Relaxed structures from a DFT study of Si on Al's site at the threading mixed (a+c) dislocation in AlN (P63mc)

They can include metastable forms and reference structures, such as a clean host or a free molecule. Learned potentials proposed many of the starting structures, and made any amorphous part.

The defect in the dipole's cell (Al335N336Si, net moment 1 μB), relaxed in r2SCAN:
672
Lattice="18.421 -18.8895 1.8583 18.7425 18.8895 -2.6399 0 0 9.9566" pbc="T T T"
N 22.887 11.66 -1.554
N 16.699 11.748 -1.472
Al 27.491 7.238 -1.422
N 19.823 11.701 -1.431
N 15.281 14.512 -1.367
Al 25.936 9.859 -1.278
N 18.451 14.423 -1.251
N 21.543 14.38 -1.286
Al 26.081 4.579 -1.053
Al 24.44 7.21 -1.087
Al 13.5 9.941 -1.141
Al 15.115 7.203 -0.994
Al 22.873 9.875 -1.007
Al 24.455 12.524 -1.028
N 20.37 17.099 -0.977
N 17.281 17.157 -0.964
Al 18.263 7.216 -0.884
Al 21.372 7.203 -0.913
Al 16.653 9.924 -0.94
Al 19.785 9.898 -0.895
Al 15.131 12.661 -0.932
Al 27.904 2.02 -0.775
Al 16.844 4.515 -0.794
Al 19.968 4.518 -0.767
Al 23.048 4.519 -0.843
Al 18.292 12.603 -0.798
Al 21.399 12.572 -0.828
Al 31.433 1.215 -0.66
Al 24.867 1.846 -0.675
Al 34.491 0.973 -0.622
Al 18.695 1.818 -0.573
Al 21.786 1.817 -0.597
Al 16.937 15.334 -0.604
Al 20.054 15.284 -0.58
Al 29.571 -0.5 -0.542
Al 23.605 -0.882 -0.372
Al 26.672 -0.807 -0.382
N 31.827 4.641 -0.357
Al 18.884 18.008 -0.272
Al 25.464 -3.568 -0.09
Al 9.439 0.45 -0.068
Al 33.392 3.699 -0.112
N 30.385 -4.296 -0.007
N 7.093 4.411 -0.009
Al 28.651 -3.478 0.129
Al 6.545 0.775 0.056
Al 3.485 0.865 0.063
Al 27.191 -6.255 0.207
Al 13.182 -3.679 0.233
N 28.995 4.621 0.325
N 8.837 7.097 0.314
Al 5.425 3.535 0.392
N 10.377 4.267 0.488
N 27.44 7.25 0.455
N 10.41 9.915 0.474
Al 30.357 -6.133 0.564
N 8.712 -4.662 0.625
Al 8.619 3.43 0.607
N 25.897 9.884 0.606
Al 11.767 -6.366 0.702
Al 7.195 6.204 0.709
N 11.969 7.114 0.663
N 7.168 -7.272 0.783
Al 30.554 3.824 0.757
N 26.062 4.556 0.828
N 24.419 7.211 0.801
N 13.522 9.946 0.776
N 32.613 -1.575 0.881
Al 29.019 6.395 0.866
N 15.13 7.193 0.919
N 22.85 9.89 0.885
N 24.407 12.562 0.86
Al 10.256 -9.013 0.968
Al 10.267 -3.872 0.99
N 13.685 4.409 0.971
N 23.055 4.506 1.05
N 18.273 7.21 1.02
N 21.37 7.202 0.983
Al 27.472 9.007 1.029
N 16.662 9.929 0.967
N 19.778 9.907 1.004
N 15.149 12.682 0.978
Al 32.209 -3.403 1.098
N 27.941 1.936 1.101
N 16.864 4.495 1.114
N 19.984 4.505 1.134
Al 10.365 6.121 1.052
N 18.28 12.622 1.104
N 21.367 12.598 1.068
Al 8.74 -6.411 1.194
N 5.811 -4.573 1.16
N 31.399 1.4 1.217
N 24.887 1.819 1.228
Al 11.94 8.97 1.208
N 29.573 -0.57 1.319
N 34.472 1.033 1.285
N 12.507 1.609 1.335
N 15.616 1.761 1.32
N 18.716 1.799 1.33
N 21.806 1.8 1.304
Al 25.988 6.345 1.301
N 20.004 15.318 1.321
N 16.899 15.358 1.3
Al 27.623 3.726 1.381
Al 13.561 6.256 1.425
Al 24.409 8.986 1.364
Al 13.517 11.784 1.371
N 7.788 -1.967 1.497
N 20.54 -0.91 1.541
N 23.624 -0.903 1.529
N 26.682 -0.84 1.513
Al 12.168 3.437 1.548
Al 22.933 6.305 1.541
Al 15.078 9.023 1.466
Al 22.905 11.654 1.534
N 4.712 -1.835 1.602
N 11.324 -1.33 1.636
N 14.362 -0.995 1.638
N 17.452 -0.919 1.575
Al 34.24 -0.804 1.617
Al 24.624 3.629 1.64
Al 16.72 6.314 1.601
Al 19.844 6.312 1.636
Al 18.221 9.015 1.583
Al 21.332 8.991 1.551
Al 16.686 11.732 1.596
Al 19.822 11.689 1.647
N 18.839 18.047 1.626
N 22.316 -14.391 1.715
N 19.196 -14.342 1.727
Al 7.373 -3.748 1.722
N 22.357 -3.621 1.746
Al 15.331 3.581 1.723
Al 15.247 14.472 1.693
N 19.255 -3.615 1.762
N 25.49 -3.595 1.818
Al 31.322 -0.51 1.771
N 9.413 0.482 1.795
Al 18.461 3.613 1.78
Al 21.56 3.61 1.756
N 33.369 3.793 1.762
Al 18.429 14.393 1.821
Al 21.531 14.356 1.796
Al 18.83 -17.983 1.949
N 16.136 -14.277 1.874
N 20.928 -11.688 1.875
N 24.078 -11.74 1.938
N 22.551 -9.022 1.943
N 20.946 -6.318 1.884
N 24.072 -6.323 1.93
N 16.182 -3.633 1.867
N 6.553 0.816 1.946
Al 23.389 0.916 1.946
Al 26.482 0.992 1.895
Al 29.541 1.306 1.898
N 17.828 -11.647 1.966
N 19.431 -8.992 1.96
N 17.848 -6.307 1.964
Al 4.38 -3.645 1.975
N 28.674 -3.488 2.023
Al 14.135 0.834 2.015
N 3.501 0.894 1.962
Al 17.21 0.897 1.997
Al 20.298 0.905 1.982
N 16.342 -8.979 2.126
N 25.697 -9.032 2.07
N 27.222 -6.267 2.116
N 13.156 -3.756 2.1
Al 33.005 2.015 2.064
Al 17.269 17.115 2.111
Al 20.348 17.07 2.099
Al 20.722 -15.299 2.215
N 14.76 -11.613 2.232
N 14.781 -6.338 2.182
Al 19.032 -1.802 2.216
Al 22.119 -1.802 2.195
Al 25.212 -1.766 2.212
Al 28.298 -1.644 2.199
Al 11.174 0.522 2.181
Al 17.65 -15.26 2.292
Al 15.958 -1.823 2.287
Al 9.488 -1.492 2.335
Al 6.334 -1.02 2.278
Al 3.227 -0.927 2.333
N 5.446 3.57 2.299
Al 19.367 -12.582 2.449
Al 22.47 -12.62 2.429
N 13.266 -8.969 2.438
Al 20.826 -4.507 2.386
Al 23.947 -4.499 2.415
Al 12.906 -1.966 2.396
Al 20.983 -9.904 2.516
Al 19.41 -7.199 2.528
Al 22.512 -7.213 2.504
N 30.407 -6.134 2.488
Al 17.749 -4.505 2.457
N 8.631 3.433 2.496
N 30.426 3.748 2.537
Al 16.31 -12.54 2.631
N 11.72 -11.595 2.645
Al 17.899 -9.88 2.615
Al 24.106 -9.934 2.565
Al 25.651 -7.2 2.616
N 11.715 -6.338 2.581
Al 27.126 -4.418 2.571
N 7.223 6.222 2.618
Al 16.348 -7.201 2.69
Al 14.724 -4.548 2.653
Al 8.188 1.589 2.652
Al 5.102 1.74 2.658
Al 2.016 1.799 2.66
N 28.952 6.389 2.741
Al 27.248 -9.95 2.763
N 10.205 -8.992 2.847
N 10.142 -3.657 2.762
Al 31.969 4.661 2.798
Al 14.837 -9.855 2.868
Al 28.801 -7.123 2.879
N 27.421 8.992 2.913
Al 13.281 -12.501 3
Al 13.297 -7.204 3.004
N 32.156 -3.413 2.979
N 10.421 6.122 2.975
N 8.685 -6.359 3.073
Al 11.703 -4.549 3.097
Al 30.426 -4.297 3.084
Al 7.096 4.371 3.053
N 11.976 8.958 3.125
N 27.52 3.655 3.244
N 25.934 6.314 3.189
Al 11.788 -9.853 3.253
N 13.588 6.242 3.336
N 24.37 8.97 3.254
N 13.545 11.79 3.288
Al 10.262 -7.244 3.441
N 12.148 3.449 3.44
Al 29.056 4.652 3.416
N 22.892 6.281 3.436
Al 8.808 7.084 3.374
N 15.095 9.02 3.376
N 21.312 8.985 3.447
N 22.887 11.66 3.425
N 34.21 -0.77 3.518
N 24.557 3.588 3.533
N 16.715 6.301 3.507
N 19.819 6.296 3.536
N 18.218 9.016 3.487
Al 10.382 9.907 3.535
N 19.823 11.701 3.547
N 16.698 11.752 3.505
N 7.275 -3.664 3.588
N 31.321 -0.471 3.621
N 15.308 3.561 3.63
Al 10.425 4.295 3.574
Al 27.485 7.25 3.562
N 15.268 14.532 3.611
Al 8.83 -4.623 3.741
N 18.427 3.588 3.684
N 21.511 3.579 3.655
Al 11.951 7.123 3.723
Al 25.934 9.863 3.7
N 18.447 14.423 3.727
N 21.542 14.379 3.692
N 23.339 0.877 3.849
N 26.432 0.948 3.8
N 29.464 1.218 3.755
Al 13.5 9.941 3.837
N 18.838 -17.95 3.85
Al 7.216 -7.256 3.88
N 4.314 -3.6 3.867
N 14.108 0.801 3.91
N 17.174 0.865 3.896
N 20.254 0.872 3.883
N 32.997 2.066 3.949
Al 26.072 4.578 3.927
Al 24.436 7.211 3.892
Al 32.611 -1.615 4.011
Al 13.662 4.452 4.031
Al 15.115 7.204 3.984
Al 16.652 9.926 4.037
Al 22.872 9.875 3.972
Al 24.454 12.525 3.951
Al 15.129 12.668 4.041
N 20.369 17.097 4.001
N 17.272 17.15 4.015
N 20.738 -15.272 4.117
N 18.992 -1.834 4.115
N 22.083 -1.834 4.097
N 25.18 -1.805 4.114
N 28.252 -1.714 4.083
N 11.155 0.554 4.057
Al 23.044 4.52 4.137
Al 18.263 7.217 4.094
Al 21.371 7.204 4.065
Al 19.784 9.898 4.083
Al 21.398 12.572 4.15
N 17.655 -15.227 4.187
N 15.918 -1.86 4.183
N 9.43 -1.386 4.239
N 6.276 -0.967 4.181
N 3.172 -0.882 4.234
Al 27.907 2.015 4.224
Al 16.843 4.515 4.184
Al 19.967 4.519 4.212
Al 18.292 12.603 4.18
N 19.369 -12.561 4.346
N 22.483 -12.597 4.331
Al 5.825 -4.596 4.256
N 20.799 -4.528 4.287
N 23.934 -4.522 4.323
N 12.887 -2.018 4.275
Al 34.466 0.991 4.34
Al 24.858 1.848 4.315
N 20.98 -9.895 4.416
N 19.387 -7.206 4.425
N 22.505 -7.22 4.409
N 17.709 -4.529 4.351
Al 29.61 -0.553 4.436
Al 31.295 1.381 4.389
Al 12.507 1.675 4.405
Al 15.6 1.792 4.394
Al 18.694 1.819 4.405
Al 21.782 1.818 4.383
Al 16.932 15.333 4.377
Al 20.052 15.283 4.398
N 16.298 -12.508 4.517
N 17.881 -9.868 4.507
N 24.117 -9.928 4.473
N 25.662 -7.213 4.529
N 14.664 -4.58 4.537
N 27.13 -4.455 4.487
N 8.137 1.651 4.543
Al 17.353 -17.037 4.578
N 16.309 -7.207 4.578
Al 7.736 -2.043 4.596
Al 20.521 -0.891 4.618
Al 23.606 -0.881 4.608
Al 26.684 -0.811 4.594
N 1.972 1.841 4.559
N 5.061 1.786 4.557
N 31.942 4.797 4.641
N 27.277 -9.96 4.68
Al 4.684 -1.869 4.679
Al 11.295 -1.21 4.731
Al 14.349 -0.952 4.714
Al 17.436 -0.894 4.652
Al 18.883 18.007 4.703
Al 19.235 -14.373 4.808
Al 22.338 -14.42 4.788
N 14.805 -9.843 4.751
N 28.836 -7.141 4.798
Al 19.244 -3.595 4.84
Al 22.34 -3.601 4.82
N 13.251 -12.467 4.873
N 13.242 -7.223 4.887
Al 25.472 -3.57 4.886
Al 9.439 0.449 4.911
Al 33.399 3.728 4.874
Al 16.201 -14.306 4.971
Al 24.073 -11.752 5.007
Al 20.944 -11.7 4.953
Al 19.444 -8.988 5.042
Al 22.546 -9.019 5.017
Al 17.856 -6.291 5.047
Al 20.94 -6.304 4.962
Al 24.055 -6.309 5.003
N 11.621 -4.625 4.965
N 30.405 -4.286 4.985
Al 16.183 -3.605 4.952
Al 6.545 0.774 5.034
Al 3.484 0.865 5.04
N 7.093 4.41 4.969
Al 17.868 -11.657 5.054
N 11.742 -9.861 5.133
Al 25.677 -9.032 5.137
Al 28.662 -3.461 5.125
Al 16.375 -8.968 5.213
Al 27.194 -6.253 5.184
Al 13.183 -3.678 5.21
Al 14.823 -11.611 5.319
N 10.203 -7.269 5.32
Al 14.805 -6.314 5.275
N 28.954 4.722 5.268
N 8.837 7.095 5.292
Al 5.425 3.534 5.37
N 27.431 7.278 5.443
Al 13.313 -8.973 5.532
Al 30.358 -6.136 5.543
Al 30.552 3.902 5.481
N 10.377 4.266 5.466
N 10.409 9.909 5.451
N 8.712 -4.662 5.602
Al 8.619 3.429 5.585
N 11.969 7.112 5.642
N 25.89 9.894 5.585
Al 11.786 -11.609 5.746
Al 11.767 -6.365 5.679
Al 7.195 6.203 5.687
N 7.167 -7.27 5.761
N 26.057 4.565 5.806
Al 29.018 6.441 5.85
N 24.414 7.216 5.778
N 13.523 9.941 5.754
N 24.404 12.566 5.838
Al 10.254 -9.01 5.942
N 13.685 4.409 5.949
N 15.131 7.191 5.897
N 16.663 9.926 5.945
N 22.848 9.892 5.864
Al 10.267 -3.872 5.966
N 32.554 -1.536 5.96
N 23.057 4.506 6.03
Al 10.365 6.12 6.03
N 18.273 7.209 5.998
N 21.369 7.201 5.961
Al 27.467 9.028 6.011
N 19.778 9.906 5.983
N 21.366 12.598 6.046
N 15.152 12.67 5.951
N 5.81 -4.572 6.138
Al 32.167 -3.415 6.074
N 28.026 1.972 6.113
N 16.864 4.494 6.093
N 19.986 4.505 6.112
N 18.28 12.621 6.083
Al 8.74 -6.41 6.172
N 34.523 1.021 6.24
N 24.913 1.819 6.214
Al 11.94 8.967 6.186
N 29.704 -0.87 6.263
N 31.49 1.137 6.347
N 12.507 1.609 6.313
N 15.617 1.762 6.298
N 18.719 1.8 6.308
N 21.815 1.799 6.284
Al 27.641 3.774 6.34
Al 25.985 6.354 6.276
Al 24.407 8.99 6.343
Al 13.517 11.777 6.349
N 20.003 15.318 6.299
N 16.895 15.354 6.282
Al 13.561 6.255 6.404
Al 15.078 9.02 6.444
N 17.312 -16.996 6.472
N 7.788 -1.967 6.475
N 20.545 -0.909 6.519
N 23.636 -0.903 6.507
N 26.728 -0.847 6.492
Al 12.168 3.437 6.526
Al 22.934 6.305 6.52
Al 21.331 8.991 6.529
Al 22.904 11.655 6.513
N 4.712 -1.836 6.58
N 11.325 -1.328 6.614
N 14.363 -0.994 6.616
N 17.454 -0.918 6.553
Al 34.247 -0.791 6.599
Al 24.632 3.629 6.619
Al 16.72 6.313 6.58
Al 19.845 6.311 6.614
Al 18.221 9.014 6.561
Al 16.688 11.726 6.574
Al 19.822 11.688 6.626
N 18.839 18.047 6.601
N 22.317 -14.392 6.693
N 19.201 -14.341 6.705
Al 7.373 -3.748 6.7
N 19.257 -3.612 6.74
N 22.359 -3.619 6.724
Al 15.331 3.581 6.701
Al 21.563 3.609 6.734
N 33.369 3.743 6.745
Al 15.25 14.448 6.671
N 16.184 -3.63 6.845
N 25.493 -3.597 6.795
Si 31.253 -0.539 6.766
N 9.413 0.482 6.773
Al 18.463 3.613 6.759
Al 18.429 14.391 6.8
Al 21.53 14.357 6.775
Al 18.824 -17.981 6.924
N 16.155 -14.265 6.856
N 20.93 -11.688 6.854
N 24.078 -11.741 6.917
N 17.836 -11.641 6.946
N 19.434 -8.989 6.939
N 22.552 -9.021 6.922
N 17.852 -6.302 6.941
N 20.947 -6.316 6.862
N 24.072 -6.323 6.909
N 6.554 0.815 6.923
N 3.505 0.894 6.939
Al 23.407 0.917 6.923
Al 26.549 0.997 6.853
N 25.695 -9.037 7.048
Al 4.38 -3.645 6.954
N 28.664 -3.544 7.029
Al 14.136 0.835 6.993
Al 17.212 0.898 6.975
Al 20.303 0.906 6.96
Al 29.773 1.859 6.991
Al 33.074 1.951 7.016
N 16.352 -8.964 7.103
N 27.215 -6.284 7.094
N 13.157 -3.753 7.078
Al 17.271 17.114 7.087
Al 20.348 17.07 7.076
Al 20.724 -15.299 7.193
N 14.783 -11.568 7.205
N 14.784 -6.332 7.16
Al 19.035 -1.8 7.194
Al 22.126 -1.799 7.172
Al 25.231 -1.76 7.182
Al 28.325 -1.694 7.188
Al 11.174 0.522 7.159
Al 17.655 -15.259 7.271
Al 15.96 -1.821 7.265
Al 9.489 -1.495 7.314
Al 6.334 -1.02 7.256
Al 3.226 -0.927 7.311
N 5.447 3.57 7.277
N 30.387 3.666 7.338
Al 19.37 -12.582 7.428
Al 22.47 -12.621 7.407
N 13.271 -8.953 7.417
Al 17.751 -4.501 7.435
Al 20.827 -4.505 7.364
Al 23.947 -4.497 7.392
Al 12.907 -1.963 7.374
Al 20.984 -9.903 7.494
Al 24.105 -9.936 7.544
Al 19.411 -7.197 7.506
Al 22.512 -7.212 7.483
N 30.407 -6.151 7.463
N 8.631 3.433 7.475
Al 16.312 -12.528 7.605
N 11.726 -11.56 7.627
Al 17.902 -9.875 7.593
Al 25.647 -7.208 7.595
N 11.715 -6.331 7.559
Al 14.725 -4.544 7.631
Al 27.11 -4.444 7.553
Al 8.188 1.589 7.631
Al 5.104 1.739 7.636
Al 2.022 1.798 7.638
N 7.223 6.222 7.596
Al 27.247 -9.953 7.741
Al 16.352 -7.192 7.669
N 10.141 -3.652 7.738
Al 31.933 4.576 7.719
N 28.968 6.356 7.734
Al 14.848 -9.83 7.847
N 10.2 -8.977 7.824
Al 28.799 -7.131 7.857
N 27.426 8.987 7.894
Al 13.308 -12.42 8.002
Al 13.299 -7.192 7.982
N 32.157 -3.451 7.955
Al 7.096 4.371 8.031
N 10.421 6.122 7.953
N 8.683 -6.352 8.051
Al 11.703 -4.543 8.074
Al 30.409 -4.319 8.058
N 11.975 8.958 8.103
Al 11.787 -9.826 8.23
N 27.542 3.669 8.22
N 25.935 6.312 8.163
N 24.371 8.97 8.232
N 13.588 6.241 8.314
N 13.544 11.789 8.267
Al 10.26 -7.233 8.42
N 12.148 3.448 8.418
Al 29.105 4.618 8.415
N 22.894 6.281 8.415
Al 8.808 7.084 8.352
N 15.095 9.019 8.355
N 21.312 8.984 8.425
N 34.214 -0.769 8.483
N 31.286 -0.579 8.53
N 24.566 3.589 8.511
N 16.715 6.3 8.485
N 19.82 6.295 8.514
N 18.219 9.014 8.465
Al 10.382 9.907 8.514
N 7.274 -3.661 8.567
N 15.309 3.561 8.608
N 21.514 3.578 8.633
Al 10.425 4.295 8.552
Al 8.83 -4.618 8.72
N 18.428 3.587 8.662
Al 11.951 7.123 8.702
N 18.851 -17.953 8.825
N 4.312 -3.599 8.846
N 23.345 0.876 8.825
N 26.452 0.943 8.755
N 29.58 1.339 8.788
Al 7.213 -7.248 8.859
Al 32.635 -1.691 8.933
N 14.108 0.8 8.889
N 17.174 0.865 8.874
N 20.256 0.872 8.861
N 33.033 2.028 8.894
N 11.155 0.554 9.035
Al 13.662 4.451 9.01
N 20.74 -15.272 9.096
N 18.992 -1.835 9.093
N 22.082 -1.834 9.074
N 25.18 -1.805 9.085
N 28.261 -1.7 9.072
N 17.658 -15.231 9.168
Al 5.824 -4.594 9.235
N 15.917 -1.861 9.161
N 9.429 -1.386 9.218
N 6.275 -0.966 9.159
N 3.172 -0.881 9.212
N 19.367 -12.563 9.325
N 22.482 -12.597 9.31
N 17.707 -4.532 9.33
N 20.797 -4.529 9.265
N 23.931 -4.521 9.3
N 12.886 -2.019 9.253
N 20.978 -9.896 9.394
N 19.385 -7.208 9.403
N 22.503 -7.22 9.387
Al 12.507 1.674 9.383
Al 15.6 1.792 9.372
N 16.289 -12.521 9.494
N 17.877 -9.873 9.486
N 24.116 -9.929 9.452
N 25.66 -7.215 9.508
N 14.663 -4.582 9.516
N 27.115 -4.458 9.468
N 8.137 1.651 9.522
N 1.974 1.841 9.538
N 5.061 1.786 9.535
Al 17.373 -17.042 9.554
N 16.305 -7.213 9.559
Al 7.735 -2.041 9.574
Al 17.436 -0.895 9.63
Al 20.52 -0.891 9.596
N 27.276 -9.96 9.658
N 14.799 -9.861 9.736
Al 4.683 -1.868 9.657
Al 11.295 -1.21 9.709
Al 14.348 -0.952 9.693
Al 19.235 -14.374 9.787
Al 22.338 -14.42 9.767
N 28.833 -7.143 9.777
Al 19.242 -3.597 9.819
Al 22.337 -3.602 9.798
Al 16.193 -14.321 9.944
N 13.24 -12.512 9.88
Al 20.942 -11.701 9.931
N 13.241 -7.227 9.866
Al 20.938 -6.305 9.94
N 11.619 -4.625 9.943
Al 16.182 -3.606 9.931
Al 24.073 -11.752 9.985
Al 17.861 -11.663 10.03
Al 19.441 -8.991 10.02
Al 22.545 -9.019 9.996
Al 17.854 -6.294 10.026
Al 24.053 -6.309 9.981
N 11.74 -9.869 10.112
Al 25.676 -9.032 10.116
Al 16.37 -8.977 10.194
Al 14.816 -11.635 10.308
N 10.204 -7.271 10.3
Al 14.803 -6.317 10.255
Al 13.311 -8.978 10.512
Al 11.787 -11.616 10.728
N 17.318 -17.002 11.454
